Relaxed surfaces of ZnPb2O3 (Cmc21)

Miller indices refer to the conventional cell with roughly a = 14.3 Å, b = 5.7 Å, c = 5.3 Å. A slab's termination, or an adsorbate's site, needn't be the most stable one. Unless it was free, the lattice is the bulk crystal's, which may come from another functional.

A (100) slab (12 O, 8 Pb and 4 Zn atoms), relaxed in r2SCAN:
24
Lattice="5.1863 0 0 0 5.5787 0 0 0 26.2445" pbc="T T F"
Pb 0.146 1.258 7.22
Pb 2.739 4.32 7.22
O 3.19 0.858 7.69
O 0.597 4.721 7.69
Zn 2.65 1.691 9.341
O 0.646 1.957 9.339
O 3.239 3.622 9.339
Zn 0.057 3.888 9.341
O 3.18 0.859 11.002
O 0.587 4.719 11.002
Pb 0.141 1.259 11.466
Pb 2.734 4.32 11.466
Pb 2.734 1.53 14.778
Pb 0.141 4.048 14.778
O 0.587 1.93 15.242
O 3.18 3.649 15.242
O 3.239 0.833 16.906
Zn 0.057 1.098 16.903
Zn 2.65 4.48 16.903
O 0.646 4.746 16.906
O 0.597 1.932 18.555
O 3.19 3.647 18.555
Pb 2.739 1.531 19.024
Pb 0.146 4.048 19.024
